Relaxed structures from a DFT study of these cases:
- Al vacancy in Al5W (P6322)
- W vacancy in Al5W (P6322)
- Al on W's site in Al5W (P6322)
- W on Al's site in Al5W (P6322)
- W on Al's site paired with interstitial Al in Al5W (P6322)

They can include metastable forms and reference structures, such as a clean host or a free molecule. Learned potentials proposed many of the starting structures, and made any amorphous part.

A periodic cell (Al179W36), relaxed in r2SCAN:
215
Lattice="7.3038 -12.6506 0 -7.3038 -12.6506 0 0 0 -17.6674" pbc="T T T"
Al 3.237 -16.882 -17.664
Al -4.066 -15.447 -17.664
Al 0.828 -9.84 -17.664
Al 3.231 -8.43 -17.665
Al -4.047 -7.017 -17.665
Al 0.822 -7.008 -17.663
Al -1.611 -5.642 -17.663
Al 0.788 -4.218 -17.663
Al 0.815 -1.421 -17.665
W 0 -22.49 -15.459
Al -2.431 -21.082 -15.462
Al 0.004 -19.671 -15.464
W -2.433 -18.27 -15.461
W 2.437 -18.279 -15.455
Al 0.009 -16.853 -15.502
Al -2.432 -15.455 -15.476
Al 2.426 -15.463 -15.476
W -4.876 -14.056 -15.455
W 0 -14.056 -15.493
W 4.865 -14.057 -15.461
Al -2.427 -12.666 -15.503
Al 2.417 -12.65 -15.503
Al 7.3 -12.649 -15.462
Al -4.865 -11.253 -15.464
Al 0.005 -11.252 -15.476
Al 4.86 -11.245 -15.464
W -2.433 -9.843 -15.461
W 2.438 -9.834 -15.456
Al -4.869 -8.438 -15.462
Al 0 -8.433 -15.462
Al -2.433 -7.032 -15.458
Al 2.436 -7.025 -15.458
Al -2.435 -4.218 -15.462
Al 2.433 -4.217 -15.462
Al -0.005 -2.812 -15.458
W 0 -5.623 -15.449
Al -0.792 -21.081 -13.253
Al -3.252 -19.66 -13.251
Al 1.614 -19.664 -13.251
Al -0.814 -18.281 -13.26
Al -3.225 -16.861 -13.256
Al 1.637 -16.866 -13.259
Al -0.818 -15.448 -13.266
Al 4.041 -15.447 -13.256
Al -3.252 -14.07 -13.259
Al 1.613 -14.069 -13.266
Al 6.479 -14.071 -13.251
Al -5.664 -12.651 -13.251
Al -0.797 -12.653 -13.266
Al 4.065 -12.649 -13.26
Al -3.252 -11.24 -13.26
Al 1.614 -11.233 -13.259
Al 6.479 -11.23 -13.253
Al -5.688 -9.859 -13.253
Al -0.817 -9.861 -13.256
Al 4.049 -9.854 -13.251
Al -3.228 -8.438 -13.251
Al 1.641 -8.432 -13.251
Al -3.254 -5.639 -13.251
Al 1.612 -2.797 -13.251
Al -0.821 -7.015 -13.249
Al 1.616 -5.637 -13.249
Al -0.796 -4.216 -13.249
Al 0 -22.49 -11.042
W 0 -19.677 -11.042
Al -2.431 -18.27 -11.044
Al 2.43 -18.27 -11.041
Al -4.866 -16.865 -11.042
Al 0 -16.863 -11.042
Al 4.865 -16.865 -11.042
W -2.432 -15.46 -11.042
W 2.431 -15.46 -11.042
Al -4.865 -14.055 -11.041
Al 0 -14.056 -11.042
Al 4.864 -14.055 -11.044
Al -2.431 -12.653 -11.043
Al 2.43 -12.653 -11.043
W -4.868 -11.246 -11.042
W 0 -11.249 -11.042
W 4.868 -11.246 -11.042
Al -2.434 -9.845 -11.044
Al 2.433 -9.845 -11.041
Al -4.87 -8.434 -11.042
Al 0 -8.439 -11.043
Al 4.869 -8.434 -11.042
W -2.436 -7.029 -11.042
W 2.435 -7.029 -11.042
Al 0 -5.623 -11.043
W 0 -2.811 -11.042
Al 0 0 -11.043
Al 0.791 -21.081 -8.832
Al -1.615 -19.664 -8.834
Al 3.252 -19.66 -8.834
Al 0.813 -18.281 -8.825
Al -1.638 -16.866 -8.826
Al 3.224 -16.861 -8.829
Al -4.042 -15.447 -8.829
Al 0.817 -15.448 -8.819
Al -6.479 -14.071 -8.834
Al -1.614 -14.069 -8.819
Al 3.251 -14.07 -8.826
Al 0.796 -12.653 -8.819
Al 5.663 -12.651 -8.834
Al -4.065 -12.649 -8.825
Al -6.479 -11.23 -8.832
Al -1.614 -11.233 -8.826
Al 3.251 -11.24 -8.825
Al -4.049 -9.854 -8.834
Al 0.817 -9.861 -8.829
Al 5.687 -9.859 -8.832
Al -1.642 -8.432 -8.834
Al 3.227 -8.438 -8.834
Al 0.82 -7.015 -8.836
Al -1.617 -5.637 -8.836
Al 3.253 -5.639 -8.834
Al 0.795 -4.216 -8.836
Al -1.613 -2.797 -8.834
W 0 -22.49 -6.626
Al 2.431 -21.082 -6.622
Al -0.004 -19.671 -6.621
W -2.438 -18.279 -6.629
W 2.432 -18.27 -6.624
Al -0.01 -16.853 -6.582
Al -2.427 -15.463 -6.609
Al 2.431 -15.455 -6.609
W -4.866 -14.057 -6.624
W 0 -14.056 -6.592
W 4.876 -14.056 -6.629
Al 2.426 -12.666 -6.582
Al -7.3 -12.649 -6.622
Al -2.418 -12.65 -6.582
Al -0.005 -11.252 -6.609
Al 4.864 -11.253 -6.621
Al -4.861 -11.246 -6.621
W -2.439 -9.834 -6.629
W 2.433 -9.843 -6.624
Al -0.001 -8.433 -6.623
Al 4.869 -8.438 -6.623
Al -2.437 -7.025 -6.626
Al 2.432 -7.032 -6.626
W 0 -5.623 -6.636
Al -2.434 -4.217 -6.623
Al 2.434 -4.218 -6.623
Al 0.004 -2.812 -6.626
Al -0.791 -21.081 -4.415
Al 1.611 -19.657 -4.415
Al -0.825 -18.269 -4.401
Al 4.044 -18.279 -4.413
Al -3.238 -16.882 -4.421
Al 1.643 -16.863 -4.398
Al -5.679 -15.448 -4.413
Al 4.066 -15.448 -4.421
Al -3.252 -14.077 -4.398
Al -5.656 -12.651 -4.415
Al 4.06 -12.665 -4.401
Al -3.235 -11.236 -4.401
Al 1.609 -11.23 -4.399
Al 6.479 -11.229 -4.415
Al -5.688 -9.859 -4.415
Al 4.045 -9.861 -4.415
Al -0.829 -9.84 -4.421
Al -3.231 -8.43 -4.42
Al 1.634 -8.443 -4.413
Al -0.823 -7.008 -4.421
Al 4.046 -7.017 -4.42
Al 1.61 -5.642 -4.421
Al -0.789 -4.218 -4.421
Al -0.816 -1.421 -4.42
Al -0.821 -15.408 -4.332
Al 1.581 -14.091 -4.332
Al -0.76 -12.669 -4.332
Al 0 -22.49 -2.209
W 0 -19.669 -2.209
Al -2.436 -18.274 -2.21
Al 2.436 -18.274 -2.207
Al 0 -16.764 -2.209
W -2.527 -15.515 -2.209
W 2.527 -15.515 -2.209
Al -4.871 -14.058 -2.207
Al 4.87 -14.058 -2.21
Al -2.344 -12.703 -2.209
Al 2.344 -12.703 -2.209
W -4.861 -11.25 -2.209
W 4.861 -11.25 -2.209
W 0 -11.138 -2.209
Al -2.434 -9.838 -2.21
Al 2.434 -9.838 -2.207
Al -4.868 -8.433 -2.209
Al 0 -8.424 -2.209
Al 4.868 -8.433 -2.209
W -2.436 -7.029 -2.209
W 2.436 -7.029 -2.209
Al 0 -5.623 -2.209
Al -2.426 -4.222 -2.209
Al 2.426 -4.222 -2.209
W 0 -2.81 -2.209
Al 0 -0.002 -2.209
Al 0.821 -15.408 -0.085
Al -1.581 -14.091 -0.085
Al 0.76 -12.67 -0.085
Al 0.791 -21.081 -0.002
Al -1.611 -19.657 -0.002
Al -4.045 -18.279 -0.005
Al 0.825 -18.269 -0.017
Al -1.644 -16.863 -0.019
Al 5.679 -15.448 -0.005
Al 3.252 -14.077 -0.019
Al -4.061 -12.665 -0.017
Al 5.655 -12.651 -0.002
Al -6.479 -11.23 -0.002
Al -1.609 -11.23 -0.019
Al 3.235 -11.236 -0.017
Al -4.045 -9.861 -0.002
Al 5.687 -9.859 -0.002
Al -1.635 -8.443 -0.005

A periodic cell (Al181W35), relaxed in r2SCAN:
216
Lattice="7.3038 -12.6506 0 -7.3038 -12.6506 0 0 0 -17.6674" pbc="T T T"
Al -1.613 -19.664 -17.664
Al 0.824 -18.291 -17.663
Al -1.646 -16.87 -17.658
Al 3.228 -16.869 -17.661
Al -4.05 -15.445 -17.661
Al 0.823 -15.442 -17.658
Al -1.612 -14.076 -17.658
Al 3.259 -14.074 -17.658
Al -4.08 -12.652 -17.663
Al 0.788 -12.65 -17.658
Al 5.663 -12.649 -17.664
Al -1.615 -11.224 -17.658
Al 3.255 -11.225 -17.663
Al -4.051 -9.856 -17.664
Al 0.821 -9.854 -17.661
Al -1.644 -8.432 -17.665
Al 0.824 -7.008 -17.663
Al -1.613 -5.644 -17.663
Al 3.254 -5.641 -17.664
Al 0.788 -4.215 -17.663
Al -1.612 -2.795 -17.664
W 0 -22.49 -15.459
Al 0 -19.68 -15.459
W -2.435 -18.275 -15.459
W 2.434 -18.275 -15.46
Al 0 -16.868 -15.459
Al -2.435 -15.462 -15.459
Al 2.435 -15.462 -15.459
W -4.872 -14.055 -15.46
W 0 -14.056 -15.459
W 4.871 -14.055 -15.459
Al -2.436 -12.65 -15.459
Al 2.435 -12.65 -15.459
Al -4.871 -11.244 -15.459
Al 0 -11.244 -15.459
Al 4.87 -11.244 -15.459
W -2.437 -9.838 -15.459
W 2.436 -9.838 -15.46
Al -4.869 -8.433 -15.459
Al 0 -8.432 -15.459
Al 4.868 -8.433 -15.459
Al -2.436 -7.029 -15.459
Al 2.435 -7.029 -15.459
W 0 -5.622 -15.459
Al -2.434 -4.218 -15.459
Al 2.433 -4.217 -15.459
Al 0 -2.81 -15.459
Al 0 -0.001 -15.459
Al -0.792 -21.085 -13.252
Al 1.612 -19.664 -13.255
Al -0.825 -18.291 -13.255
Al -3.228 -16.868 -13.257
Al 1.645 -16.87 -13.261
Al -0.824 -15.442 -13.26
Al 4.049 -15.445 -13.257
Al -3.26 -14.074 -13.261
Al 1.611 -14.076 -13.26
Al 4.079 -12.652 -13.255
Al -5.663 -12.648 -13.255
Al -0.789 -12.65 -13.26
Al -3.256 -11.225 -13.256
Al 1.614 -11.224 -13.261
Al 6.482 -11.227 -13.253
Al -5.692 -9.856 -13.253
Al -0.822 -9.854 -13.257
Al 4.05 -9.855 -13.255
Al -3.225 -8.434 -13.252
Al 1.643 -8.431 -13.254
Al -0.825 -7.008 -13.255
Al 4.047 -7.009 -13.252
Al -3.255 -5.641 -13.254
Al 1.612 -5.643 -13.255
Al -0.788 -4.215 -13.255
Al 1.611 -2.794 -13.254
Al -0.823 -1.423 -13.252
Al 2.437 -18.282 -11.055
Al 0.001 -16.869 -11.071
W -2.448 -15.464 -11.065
W 2.442 -15.471 -11.065
Al -4.879 -14.054 -11.055
Al -2.438 -12.65 -11.072
Al 2.435 -12.648 -11.072
W 0.004 -11.232 -11.065
Al 2.441 -9.832 -11.055
Al -0.003 -8.427 -11.056
Al -2.429 -4.217 -11.056
Al 2.431 -4.222 -11.056
Al 0 -22.49 -11.046
Al -2.432 -21.08 -11.047
W -0.001 -19.677 -11.047
Al -2.434 -18.268 -11.045
Al 0 -14.056 -11.038
Al 4.864 -14.057 -11.045
Al 7.299 -12.649 -11.047
W -4.869 -11.245 -11.047
W 4.868 -11.245 -11.047
Al -2.432 -9.842 -11.046
Al -4.868 -8.438 -11.047
W -2.434 -7.03 -11.04
W 2.436 -7.026 -11.04
Al 0 -5.622 -11.045
W -0.003 -2.81 -11.04
Al 0.837 -18.312 -8.854
Al 3.236 -16.885 -8.858
Al -4.069 -15.444 -8.858
Al 0.839 -15.444 -8.876
Al -1.622 -14.088 -8.877
Al -4.105 -12.653 -8.854
Al 0.783 -12.635 -8.877
Al 3.267 -11.202 -8.854
Al 0.832 -9.838 -8.858
Al 0.811 -23.876 -8.841
Al -1.607 -22.498 -8.841
Al 0.795 -21.094 -8.841
Al -1.608 -19.65 -8.836
Al -4.04 -18.283 -8.833
Al -1.628 -16.835 -8.838
Al 5.68 -15.44 -8.833
Al 3.221 -14.075 -8.838
Al 5.648 -12.651 -8.836
Al -1.594 -11.257 -8.838
Al -4.041 -9.867 -8.836
Al -1.641 -8.444 -8.833
Al 3.233 -8.427 -8.834
Al -4.046 -7.02 -8.834
Al 0.826 -7.007 -8.834
Al -1.613 -5.645 -8.834
Al 0.786 -4.214 -8.834
Al 0.812 -1.419 -8.834
W 0 -22.49 -6.626
Al 0 -19.693 -6.625
W -2.423 -18.26 -6.621
W 2.423 -18.26 -6.63
Al 0 -16.95 -6.625
Al -2.489 -15.493 -6.625
Al 2.489 -15.493 -6.625
W -4.852 -14.052 -6.63
Al 0 -14.056 -6.626
W 4.852 -14.052 -6.621
Al -2.506 -12.609 -6.625
Al 2.506 -12.609 -6.625
Al -4.882 -11.237 -6.626
Al 0 -11.182 -6.626
Al 4.882 -11.237 -6.626
W -2.43 -9.856 -6.622
W 2.429 -9.856 -6.63
Al -4.87 -8.434 -6.625
Al 0 -8.423 -6.626
Al 4.869 -8.434 -6.625
Al -2.439 -7.03 -6.626
Al 2.439 -7.03 -6.625
W 0 -5.622 -6.626
Al -2.425 -4.222 -6.625
Al 2.425 -4.222 -6.625
Al 0 -2.806 -6.626
Al 0 0.001 -6.626
Al -0.811 -23.877 -4.41
Al 1.607 -22.499 -4.41
Al -0.796 -21.094 -4.41
Al 1.607 -19.65 -4.415
Al -0.838 -18.312 -4.397
Al 4.039 -18.283 -4.418
Al -3.236 -16.885 -4.393
Al 1.628 -16.835 -4.413
Al -5.681 -15.441 -4.418
Al -0.839 -15.444 -4.375
Al 4.068 -15.444 -4.393
Al -3.221 -14.076 -4.413
Al 1.621 -14.089 -4.375
Al -5.649 -12.651 -4.415
Al 4.105 -12.653 -4.397
Al -0.783 -12.636 -4.375
Al 1.593 -11.257 -4.413
Al -3.268 -11.202 -4.397
Al 4.041 -9.867 -4.415
Al -0.832 -9.839 -4.393
Al -3.234 -8.427 -4.417
Al 1.641 -8.444 -4.418
Al -0.826 -7.007 -4.417
Al 4.046 -7.02 -4.417
Al 1.613 -5.645 -4.417
Al -0.787 -4.214 -4.417
Al -0.812 -1.419 -4.417
Al 0 -22.49 -2.205
Al 2.431 -21.08 -2.204
W 0 -19.678 -2.204
Al -2.438 -18.282 -2.196
Al 2.433 -18.268 -2.206
Al -0.002 -16.869 -2.18
W -2.443 -15.472 -2.186
W 2.447 -15.464 -2.186
Al -4.865 -14.057 -2.206
Al 0 -14.056 -2.214
Al 4.878 -14.054 -2.196
Al 2.437 -12.651 -2.18
Al -7.299 -12.65 -2.204
Al -2.436 -12.648 -2.18
W -4.869 -11.245 -2.204
W -0.005 -11.233 -2.186
W 4.868 -11.245 -2.204
Al -2.441 -9.832 -2.196
Al 2.431 -9.843 -2.206
Al 0.002 -8.428 -2.195
Al 4.867 -8.438 -2.204
W -2.437 -7.026 -2.211
W 2.434 -7.03 -2.211
Al 0 -5.622 -2.206
Al -2.431 -4.222 -2.195
Al 2.428 -4.217 -2.195
W 0.002 -2.811 -2.211
Al 0.791 -21.085 0.001
Al -6.483 -11.227 0.001
Al 5.691 -9.856 0.001
Al 3.225 -8.434 0.001
Al -4.048 -7.01 0.001
Al 0.822 -1.424 0.001

A periodic cell (Al179W37), relaxed in r2SCAN:
216
Lattice="7.3038 -12.6506 0 -7.3038 -12.6506 0 0 0 -17.6674" pbc="T T T"
Al -1.62 -19.686 -17.652
Al 3.25 -16.861 -17.652
Al -1.631 -14.056 -17.652
Al 0.79 -12.65 -17.663
Al -1.616 -11.222 -17.666
Al 3.256 -11.226 -17.666
Al -4.046 -9.858 -17.665
Al -4.047 -7.011 -17.663
Al -1.607 -5.641 -17.666
Al 3.255 -5.641 -17.663
Al 0.79 -4.218 -17.666
W 0 -22.48 -15.465
Al 0.002 -19.673 -15.461
W -2.429 -18.274 -15.465
W 2.432 -18.267 -15.465
Al -2.432 -15.467 -15.461
Al 2.428 -15.462 -15.461
W -4.862 -14.062 -15.465
W -0.004 -14.062 -15.465
W 4.86 -14.061 -15.465
Al -2.437 -12.644 -15.454
Al 2.432 -12.648 -15.459
Al -4.869 -11.244 -15.46
Al 0 -11.244 -15.461
Al 4.867 -11.245 -15.46
W -2.431 -9.838 -15.455
W 2.431 -9.837 -15.455
Al -4.866 -8.433 -15.459
Al -0.001 -8.434 -15.457
Al 4.864 -8.439 -15.453
Al -2.434 -7.029 -15.461
Al 2.433 -7.029 -15.461
W -0.001 -5.627 -15.455
Al -2.428 -4.218 -15.453
Al 2.433 -4.22 -15.459
Al 0 -2.813 -15.46
Al -0.001 0 -15.461
Al -0.001 -16.867 -15.412
Al -0.821 -23.876 -13.253
Al 1.613 -19.661 -13.252
Al -3.227 -16.868 -13.252
Al 1.612 -14.073 -13.252
Al 6.479 -14.074 -13.253
Al -5.66 -12.653 -13.253
Al 4.078 -12.651 -13.253
Al -0.793 -12.649 -13.252
Al 1.612 -11.228 -13.251
Al -5.692 -9.857 -13.253
Al -3.226 -8.434 -13.251
Al 4.046 -7.013 -13.252
Al -3.255 -5.64 -13.252
Al 1.613 -5.64 -13.251
Al 1.612 -2.793 -13.253
Al -0.791 -21.086 -13.25
Al -0.828 -18.297 -13.244
Al 1.652 -16.869 -13.244
Al -0.825 -15.436 -13.244
Al 4.048 -15.443 -13.25
Al -3.258 -14.074 -13.25
Al -3.256 -11.225 -13.249
Al -0.82 -9.855 -13.25
Al 4.044 -9.858 -13.249
Al 1.64 -8.433 -13.25
Al -0.822 -7.013 -13.25
Al -0.79 -4.219 -13.249
Al -0.001 -22.49 -11.043
W -0.001 -19.675 -11.043
Al -2.437 -18.274 -11.043
Al 2.436 -18.274 -11.043
Al -0.001 -16.867 -11.043
W -2.432 -15.463 -11.043
W 2.431 -15.463 -11.043
Al -4.87 -14.056 -11.043
Al -0.001 -14.054 -11.043
Al 4.869 -14.056 -11.043
Al -2.435 -12.65 -11.041
Al 2.434 -12.65 -11.044
W -4.87 -11.245 -11.043
W -0.001 -11.246 -11.043
W 4.869 -11.245 -11.043
Al -2.435 -9.839 -11.043
Al 2.434 -9.839 -11.043
Al -4.87 -8.434 -11.044
Al -0.001 -8.434 -11.043
Al 4.868 -8.434 -11.041
W -2.436 -7.028 -11.043
W 2.435 -7.028 -11.043
Al 0 -5.623 -11.043
Al -2.435 -4.217 -11.041
Al 2.434 -4.217 -11.044
W -0.001 -2.811 -11.043
Al -0.001 0 -11.043
Al 0.82 -23.876 -8.832
Al 0.79 -21.086 -8.835
Al -1.614 -19.661 -8.834
Al 0.827 -18.298 -8.841
Al -1.653 -16.869 -8.841
Al 3.226 -16.868 -8.834
Al -4.049 -15.443 -8.835
Al 0.824 -15.435 -8.841
Al -6.48 -14.074 -8.832
Al -1.613 -14.073 -8.834
Al 3.257 -14.073 -8.835
Al -4.079 -12.651 -8.832
Al 5.659 -12.653 -8.832
Al 0.792 -12.649 -8.833
Al -1.613 -11.228 -8.835
Al 3.255 -11.225 -8.836
Al -4.045 -9.858 -8.837
Al 0.819 -9.855 -8.835
Al 5.691 -9.857 -8.832
Al -1.641 -8.433 -8.835
Al 3.225 -8.433 -8.835
Al -4.047 -7.013 -8.833
Al 0.821 -7.013 -8.835
Al -1.614 -5.64 -8.835
Al 3.254 -5.64 -8.833
Al 0.788 -4.219 -8.837
Al -1.613 -2.793 -8.832
Al 0 -16.867 -6.674
W -0.001 -22.48 -6.62
Al -0.003 -19.673 -6.624
W -2.433 -18.267 -6.62
W 2.428 -18.274 -6.62
Al -2.429 -15.462 -6.624
Al 2.431 -15.467 -6.624
W -4.861 -14.061 -6.62
W 0.004 -14.061 -6.62
W 4.861 -14.062 -6.62
Al -2.433 -12.648 -6.626
Al 2.436 -12.644 -6.632
Al -4.868 -11.245 -6.625
Al -0.001 -11.244 -6.624
Al 4.867 -11.244 -6.625
W -2.432 -9.837 -6.63
W 2.43 -9.838 -6.63
Al -4.865 -8.439 -6.632
Al -0.001 -8.434 -6.628
Al 4.865 -8.433 -6.626
Al -2.434 -7.029 -6.624
Al 2.433 -7.029 -6.624
W 0 -5.627 -6.63
Al -2.434 -4.22 -6.626
Al 2.427 -4.218 -6.632
Al -0.001 -2.813 -6.625
Al -0.001 0 -6.624
Al -0.797 -21.082 -4.412
Al 1.619 -19.686 -4.433
Al -0.829 -18.291 -4.413
Al -3.251 -16.861 -4.433
Al 1.647 -16.873 -4.412
Al 4.048 -15.45 -4.412
Al -0.82 -15.438 -4.413
Al -3.252 -14.07 -4.412
Al 1.63 -14.056 -4.433
Al 4.079 -12.65 -4.417
Al -5.663 -12.649 -4.419
Al -0.792 -12.65 -4.422
Al -3.257 -11.226 -4.42
Al 1.615 -11.221 -4.42
Al 6.481 -11.23 -4.419
Al -5.692 -9.859 -4.417
Al -0.821 -9.86 -4.417
Al 4.046 -9.858 -4.42
Al -3.223 -8.439 -4.42
Al 1.645 -8.431 -4.417
Al -0.825 -7.01 -4.417
Al 4.046 -7.011 -4.422
Al -3.256 -5.641 -4.422
Al 1.606 -5.641 -4.42
Al -0.791 -4.218 -4.42
Al 1.611 -2.792 -4.417
Al -0.82 -1.422 -4.419
Al -0.001 -22.494 -2.209
W 0 -19.688 -2.209
Al -2.448 -18.281 -2.209
Al 2.447 -18.281 -2.209
W -0.001 -16.868 -2.209
W -2.443 -15.457 -2.209
W 2.443 -15.457 -2.209
Al -4.873 -14.054 -2.209
Al 4.872 -14.054 -2.209
Al -0.001 -14.041 -2.209
Al -2.44 -12.64 -2.21
Al 2.439 -12.641 -2.208
W 0 -11.254 -2.209
W -4.873 -11.247 -2.209
W 4.872 -11.247 -2.209
Al -2.434 -9.839 -2.209
Al 2.433 -9.839 -2.209
Al -4.864 -8.443 -2.208
Al 0 -8.434 -2.209
Al 4.863 -8.443 -2.21
W -2.443 -7.024 -2.209
W 2.442 -7.023 -2.209
Al 0 -5.624 -2.209
Al -2.424 -4.218 -2.21
Al 2.423 -4.217 -2.208
W 0 -2.808 -2.209
Al 0 0 -2.209
Al 0.797 -21.082 -0.006
Al 0.828 -18.291 -0.005
Al -1.648 -16.874 -0.005
Al -4.049 -15.45 -0.006
Al 0.818 -15.438 -0.005
Al 3.251 -14.07 -0.006
Al -4.08 -12.65 -0.001
Al 5.662 -12.649 0.001
Al -6.482 -11.23 0.001
Al 0.82 -9.86 -0.001
Al 5.691 -9.859 -0.001
Al -1.646 -8.431 -0.001
Al 3.222 -8.439 0.002
Al 0.824 -7.01 -0.001
Al -1.612 -2.792 -0.001
Al 0.819 -1.422 0.001

A periodic cell (Al179W37), relaxed in r2SCAN:
216
Lattice="7.3038 -12.6506 0 -7.3038 -12.6506 0 0 0 -17.6674" pbc="T T T"
Al 0.82 -18.277 -17.659
Al 3.209 -16.861 -17.665
Al -4.034 -15.434 -17.665
Al 0.785 -15.427 -17.658
Al -1.58 -14.052 -17.658
Al -4.066 -12.657 -17.66
Al 0.794 -12.692 -17.658
Al 3.244 -11.236 -17.659
Al 0.824 -9.875 -17.665
Al -1.639 -8.43 -17.665
Al 0.823 -7.011 -17.665
Al -1.614 -5.642 -17.665
Al 3.25 -5.638 -17.665
Al 0.79 -4.216 -17.665
Al -1.613 -2.801 -17.665
Al -1.653 -16.88 -17.65
Al 3.271 -14.076 -17.65
Al -1.619 -11.214 -17.65
W -0.001 -22.49 -15.467
Al 0 -19.674 -15.458
W -2.439 -18.273 -15.455
W 2.44 -18.274 -15.452
Al -4.869 -16.865 -15.457
Al -0.001 -16.863 -15.453
Al 4.865 -16.869 -15.457
Al -2.431 -15.455 -15.456
Al 2.426 -15.462 -15.456
W -4.873 -14.061 -15.453
W 4.87 -14.06 -15.455
Al -2.43 -12.653 -15.454
Al 2.43 -12.654 -15.453
Al 0.003 -11.253 -15.456
Al -4.866 -11.248 -15.458
Al 4.864 -11.247 -15.458
W -2.433 -9.837 -15.455
W 2.432 -9.835 -15.453
Al -4.87 -8.432 -15.459
Al 0.002 -8.437 -15.457
Al 4.867 -8.435 -15.459
Al -2.432 -7.027 -15.461
Al 2.432 -7.027 -15.461
W -0.001 -5.623 -15.457
Al -0.001 -2.815 -15.461
Al 0.002 -0.002 -15.459
W -0.001 -14.057 -15.416
Al -0.792 -21.086 -13.252
Al 6.483 -11.228 -13.252
Al -5.692 -9.857 -13.252
Al -3.228 -8.432 -13.25
Al -0.821 -7.012 -13.252
Al 4.046 -7.013 -13.25
Al 1.613 -5.639 -13.252
Al -0.793 -4.218 -13.252
Al -0.82 -1.423 -13.25
Al 1.613 -19.66 -13.248
Al -0.823 -18.291 -13.248
Al -3.23 -16.867 -13.249
Al 1.641 -16.867 -13.248
Al -0.821 -15.449 -13.239
Al 4.048 -15.449 -13.249
Al -3.255 -14.072 -13.248
Al 1.616 -14.072 -13.239
Al -5.66 -12.652 -13.249
Al 4.078 -12.652 -13.248
Al -0.796 -12.649 -13.239
Al -3.256 -11.227 -13.248
Al 1.613 -11.23 -13.248
Al -0.82 -9.854 -13.249
Al 4.046 -9.858 -13.249
Al 1.64 -8.432 -13.25
Al -3.253 -5.639 -13.25
Al 1.612 -2.798 -13.25
Al -0.001 -22.49 -11.043
W 0 -19.682 -11.043
Al -2.438 -18.274 -11.043
Al 2.436 -18.274 -11.042
Al 0 -16.873 -11.043
W -2.439 -15.465 -11.043
W 2.438 -15.465 -11.043
Al -4.871 -14.058 -11.043
Al 0 -14.057 -11.043
Al 4.87 -14.059 -11.043
Al -2.44 -12.649 -11.043
Al 2.439 -12.649 -11.043
W -4.872 -11.244 -11.043
W -0.001 -11.241 -11.043
W 4.871 -11.244 -11.043
Al -2.434 -9.838 -11.043
Al 2.433 -9.838 -11.042
Al -4.87 -8.434 -11.043
Al 0 -8.434 -11.043
Al 4.869 -8.434 -11.043
W -2.435 -7.028 -11.043
W 2.434 -7.028 -11.043
Al 0 -5.623 -11.043
Al -2.435 -4.218 -11.043
Al 2.434 -4.218 -11.043
W 0 -2.812 -11.043
Al 0 0 -11.043
Al 0.791 -21.086 -8.833
Al -1.614 -19.66 -8.837
Al 0.822 -18.291 -8.837
Al -1.642 -16.867 -8.837
Al 3.229 -16.867 -8.837
Al -4.049 -15.449 -8.837
Al 0.82 -15.449 -8.846
Al -1.617 -14.072 -8.846
Al 3.254 -14.072 -8.837
Al -4.078 -12.652 -8.837
Al 5.659 -12.652 -8.837
Al 0.795 -12.649 -8.846
Al -6.484 -11.228 -8.833
Al -1.614 -11.23 -8.837
Al 3.255 -11.228 -8.837
Al -4.046 -9.858 -8.837
Al 0.818 -9.854 -8.837
Al 5.691 -9.857 -8.833
Al -1.641 -8.432 -8.835
Al 3.227 -8.432 -8.835
Al -4.047 -7.013 -8.835
Al 0.82 -7.012 -8.834
Al -1.614 -5.639 -8.834
Al 3.252 -5.639 -8.835
Al 0.792 -4.218 -8.834
Al -1.613 -2.798 -8.835
Al 0.819 -1.423 -8.835
W -0.001 -14.057 -6.669
W -0.001 -22.49 -6.619
Al -0.001 -19.674 -6.627
W -2.441 -18.274 -6.633
W 2.438 -18.273 -6.63
Al -4.866 -16.869 -6.628
Al 0 -16.863 -6.631
Al 4.868 -16.865 -6.628
Al -2.427 -15.462 -6.629
Al 2.43 -15.456 -6.629
W -4.871 -14.06 -6.63
W 4.872 -14.061 -6.633
Al -2.431 -12.654 -6.631
Al 2.429 -12.653 -6.631
Al 7.301 -12.652 -6.627
Al -0.004 -11.253 -6.629
Al -4.865 -11.247 -6.627
Al 4.865 -11.248 -6.627
W -2.433 -9.835 -6.633
W 2.432 -9.837 -6.631
Al -4.868 -8.435 -6.627
Al -0.003 -8.437 -6.628
Al 4.869 -8.432 -6.627
Al -2.433 -7.027 -6.624
Al 2.431 -7.027 -6.624
W 0 -5.623 -6.629
Al 0 -2.815 -6.624
Al -0.79 -21.079 -4.413
Al -3.257 -19.657 -4.419
Al 1.617 -19.666 -4.419
Al -0.821 -18.277 -4.426
Al -3.21 -16.861 -4.42
Al 1.652 -16.88 -4.435
Al -0.786 -15.427 -4.427
Al 4.033 -15.434 -4.42
Al -3.272 -14.076 -4.435
Al 1.579 -14.052 -4.427
Al 6.478 -14.077 -4.419
Al -5.667 -12.653 -4.419
Al -0.795 -12.692 -4.427
Al 4.065 -12.657 -4.426
Al -3.245 -11.236 -4.426
Al 1.619 -11.214 -4.435
Al 6.476 -11.229 -4.413
Al -5.687 -9.862 -4.413
Al -0.825 -9.875 -4.42
Al 4.048 -9.851 -4.42
Al -3.222 -8.437 -4.419
Al 1.638 -8.431 -4.42
Al -0.824 -7.011 -4.421
Al -3.251 -5.638 -4.42
Al 1.613 -5.642 -4.42
Al -0.791 -4.216 -4.42
Al 1.612 -2.801 -4.42
Al 0 -22.491 -2.209
W 0 -19.67 -2.209
Al -2.435 -18.276 -2.209
Al 2.434 -18.276 -2.209
Al 0 -16.872 -2.209
W -2.396 -15.44 -2.209
W 2.395 -15.44 -2.209
Al -4.872 -14.055 -2.209
W -0.001 -14.057 -2.209
Al 4.871 -14.055 -2.209
Al -2.439 -12.649 -2.209
Al 2.438 -12.649 -2.209
W -4.862 -11.25 -2.209
W 0 -11.291 -2.209
W 4.861 -11.25 -2.209
Al -2.437 -9.839 -2.209
Al 2.437 -9.839 -2.209
Al -4.868 -8.434 -2.209
Al 0 -8.433 -2.209
Al 4.868 -8.434 -2.209
W -2.435 -7.028 -2.209
W 2.434 -7.028 -2.209
Al -0.001 -5.623 -2.209
Al -2.434 -4.218 -2.209
Al 2.433 -4.218 -2.209
W -0.001 -2.812 -2.209
Al 0 -0.002 -2.209
Al 0.789 -21.079 -0.005
Al -1.618 -19.666 0.002
Al 3.256 -19.657 0.001
Al -6.479 -14.077 0.001
Al 5.666 -12.653 0.002
Al -6.477 -11.229 -0.005
Al -4.049 -9.851 0.002
Al 5.687 -9.862 -0.005
Al 3.221 -8.437 0.001
